Relaxed surfaces of Ca2Cu17 (R-3m)

Miller indices refer to the conventional cell with roughly a = 8.6 Å, c = 12.6 Å. A slab's termination, or an adsorbate's site, needn't be the most stable one. Unless it was free, the lattice is the bulk crystal's, which may come from another functional.

A (10-11) slab (4 Ca and 34 Cu atoms), relaxed in RPBE with the first 25 atoms held:
38
Lattice="6.5717 0 0 -0.7982 6.5231 0 0 0 26.9698" pbc="T T F"
Cu 6.234 0.299 6.343
Ca 1.191 4.763 7.24
Cu 1.586 1.461 7.337
Cu 4.516 4.772 7.337
Cu 4.091 0.521 7.611
Cu 5.753 2.399 7.611
Cu 3.354 2.848 8.503
Cu -0.789 6.515 8.863
Cu 2.488 0.706 9.502
Cu 0.9 2.625 9.502
Cu 5.374 3.968 9.502
Cu 3.277 5.311 9.502
Cu 4.979 1.409 10.133
Cu 0.809 5.101 10.486
Cu 0.9 0.914 11.41
Cu 4.975 5.518 11.41
Cu -0.348 3.185 11.725
Ca 2.979 3.18 11.721
Cu 2.57 6.482 11.725
Cu 5.374 1.06 12.745
Cu 0.809 2.16 13.764
Ca 0.4 5.462 13.768
Cu 3.728 5.458 13.764
Cu 3.277 1.205 14.079
Cu 4.975 3.124 14.079
Cu 2.575 3.538 15.01
Cu 5.761 0.718 15.349
Cu 1.689 1.414 15.989
Cu 0.116 3.331 15.986
Cu 4.575 4.675 15.989
Cu 2.482 6.003 15.986
Cu 4.201 2.098 16.712
Cu 0.016 5.803 17.002
Cu 0.053 1.609 17.852
Cu 4.183 6.275 17.852
Cu 2.608 0.651 18.128
Cu 5.444 3.856 18.128
Ca 2.185 3.883 18.187

A (10-11) slab with H added as an adsorbate (4 Ca, 34 Cu and 1 H atoms), relaxed in RPBE with the first 26 atoms held:
39
Lattice="6.5717 0 0 -0.7982 6.5231 0 0 0 26.9698" pbc="T T F"
Cu 2.607 0.652 6.342
Ca 2.184 3.883 6.285
Cu 5.443 3.856 6.342
Cu 0.052 1.61 6.618
Cu 4.182 6.276 6.618
Cu 0.015 5.804 7.468
Cu 4.2 2.099 7.76
Cu 1.689 1.416 8.481
Cu 0.115 3.332 8.484
Cu 4.573 4.675 8.481
Cu 2.48 6.004 8.484
Cu 5.76 0.718 9.121
Cu 2.57 3.542 9.466
Cu 3.277 1.205 10.39
Cu 4.975 3.124 10.39
Cu 0.809 2.16 10.706
Ca 0.4 5.462 10.701
Cu 3.728 5.458 10.706
Cu 5.374 1.06 11.725
Cu -0.348 3.185 12.745
Ca 2.979 3.18 12.749
Cu 2.57 6.482 12.745
Cu 0.9 0.914 13.06
Cu 4.975 5.518 13.06
Cu 0.809 5.101 13.984
Cu 4.979 1.409 14.337
Cu 2.508 0.725 14.942
Cu 0.924 2.678 14.945
Cu 5.375 3.965 14.967
Cu 3.272 5.317 15.019
Cu -0.765 6.52 15.52
Cu 3.354 2.868 15.957
Cu 5.766 2.307 16.796
Cu 4.051 0.532 16.854
Cu 1.58 1.471 17.086
Cu 4.546 4.706 17.19
Ca 1.117 4.749 17.251
Cu 6.274 0.236 18.073
H 5.42 5.159 18.582

A (10-11) slab with H added as an adsorbate (4 Ca, 34 Cu and 1 H atoms), relaxed in RPBE with the first 26 atoms held:
39
Lattice="6.5717 0 0 -0.7982 6.5231 0 0 0 26.9698" pbc="T T F"
Cu 2.607 0.652 6.342
Ca 2.184 3.883 6.285
Cu 5.443 3.856 6.342
Cu 0.052 1.61 6.618
Cu 4.182 6.276 6.618
Cu 0.015 5.804 7.468
Cu 4.2 2.099 7.76
Cu 1.689 1.416 8.481
Cu 0.115 3.332 8.484
Cu 4.573 4.675 8.481
Cu 2.48 6.004 8.484
Cu 5.76 0.718 9.121
Cu 2.57 3.542 9.466
Cu 3.277 1.205 10.39
Cu 4.975 3.124 10.39
Cu 0.809 2.16 10.706
Ca 0.4 5.462 10.701
Cu 3.728 5.458 10.706
Cu 5.374 1.06 11.725
Cu -0.348 3.185 12.745
Ca 2.979 3.18 12.749
Cu 2.57 6.482 12.745
Cu 0.9 0.914 13.06
Cu 4.975 5.518 13.06
Cu 0.809 5.101 13.984
Cu 4.979 1.409 14.337
Cu 2.517 0.722 14.953
Cu 0.898 2.656 14.95
Cu 5.362 3.983 14.982
Cu 3.245 5.312 14.953
Cu -0.761 6.509 15.536
Cu 3.341 2.828 15.974
Cu 5.728 2.384 16.812
Cu 4.002 0.509 16.942
Cu 1.528 1.426 17.099
Cu 4.444 4.755 17.144
Ca 1.168 4.741 17.215
Cu 6.2 0.285 18.077
H 3.863 5.939 18.272

A (10-11) slab with H added as an adsorbate (4 Ca, 34 Cu and 1 H atoms), relaxed in RPBE with the first 25 atoms held:
39
Lattice="6.5717 0 0 -0.7982 6.5231 0 0 0 26.9698" pbc="T T F"
Cu 6.234 0.299 6.343
Ca 1.191 4.763 7.24
Cu 1.586 1.461 7.337
Cu 4.516 4.772 7.337
Cu 4.091 0.521 7.611
Cu 5.753 2.399 7.611
Cu 3.354 2.848 8.503
Cu -0.789 6.515 8.863
Cu 2.488 0.706 9.502
Cu 0.9 2.625 9.502
Cu 5.374 3.968 9.502
Cu 3.277 5.311 9.502
Cu 4.979 1.409 10.133
Cu 0.809 5.101 10.486
Cu 0.9 0.914 11.41
Cu 4.975 5.518 11.41
Cu -0.348 3.185 11.725
Ca 2.979 3.18 11.721
Cu 2.57 6.482 11.725
Cu 5.374 1.06 12.745
Cu 0.809 2.16 13.764
Ca 0.4 5.462 13.768
Cu 3.728 5.458 13.764
Cu 3.277 1.205 14.079
Cu 4.975 3.124 14.079
Cu 2.581 3.532 15.013
Cu 5.769 0.711 15.372
Cu 1.705 1.424 15.997
Cu 0.113 3.32 15.953
Cu 4.567 4.658 15.997
Cu 2.492 6.007 15.953
Cu 4.202 2.097 16.785
Cu 0.003 5.814 17.029
Cu 0.018 1.639 17.821
Cu 4.149 6.306 17.821
Cu 2.563 0.575 18.156
Ca 2.2 3.87 18.159
Cu 5.514 3.909 18.156
H 0.443 5.424 18.606
